Relaxed point defects in CsZr2N3 (I4/mmm)

Each is one defect in a periodic cell, named by the atoms that it adds and removes. Nearby atoms may have rearranged, and its site needn't be the most stable one. Unless it was free, the lattice is the bulk crystal's, which may come from another functional.

One N vacancy (Cs12N35Zr24), relaxed in r2SCAN:
71
Lattice="0 0 10.9801 -8.5013 8.5013 0 6.3759 -19.1278 -16.4701" pbc="T T T"
N -0.014 -10.627 -13.72
N -2.125 -8.516 -13.72
Cs 4.246 -12.757 -10.98
N 2.114 -10.628 -10.98
Cs -0.028 -8.529 -10.98
N -2.127 -6.387 -10.98
Zr 2.129 -10.628 -8.956
Zr -2.127 -6.372 -8.956
N 4.252 -14.878 -8.233
N 2.124 -12.75 -8.233
N -0.014 -10.627 -8.24
N -2.125 -8.516 -8.24
N 2.125 -8.503 -8.229
N -0.002 -6.377 -8.229
Zr 0.01 -8.492 -7.508
Zr -4.248 -4.248 -7.512
Cs 2.129 -10.626 -5.49
N 0.004 -8.497 -5.49
Cs -2.124 -6.373 -5.49
N -4.227 -4.227 -5.49
Zr 0.01 -8.492 -3.473
Zr 0.001 -4.254 -3.466
Zr -4.248 -4.248 -3.468
Zr -4.254 0.001 -3.466
N 2.125 -8.503 -2.751
N -0.002 -6.377 -2.751
N 4.252 -14.878 -2.747
N 2.124 -12.75 -2.747
N -2.124 -4.25 -2.739
N -4.25 -2.124 -2.739
N -4.249 2.124 -2.743
N -6.378 4.252 -2.743
Zr 2.129 -10.628 -2.024
Zr -2.127 -6.372 -2.024
Zr 2.123 -6.379 -2.022
Zr -2.135 -2.135 -2.017
N 2.102 -6.4 0
Cs -0.001 -4.254 0
N -2.129 -2.129 0
Cs -4.254 -0.001 0
Cs 0 0 0
N -2.13 2.13 0
Cs -4.251 4.251 0
N -6.371 6.371 0
Zr 2.123 -6.379 2.022
Zr -2.135 -2.135 2.017
Zr -2.135 2.135 2.019
Zr -6.366 6.366 2.019
N -2.124 -4.25 2.739
N -4.25 -2.124 2.739
N -4.249 2.124 2.743
N -6.378 4.252 2.743
N 0 -2.111 2.75
N -2.111 0 2.75
Zr 0 0 3.341
Zr 0.001 -4.254 3.466
Zr -4.254 0.001 3.466
Zr -4.251 4.251 3.466
N 0.001 -4.239 5.49
Cs -2.097 -2.097 5.49
N -4.239 0.001 5.49
Cs -6.371 2.13 5.49
Cs -2.104 2.104 5.49
N -4.251 4.251 5.49
Cs -6.397 6.397 5.49
Zr -4.251 4.251 7.514
Zr 0 0 7.639
N 0 -2.111 8.23
N -2.111 0 8.23
Zr -2.135 2.135 8.961
Zr -6.366 6.366 8.961
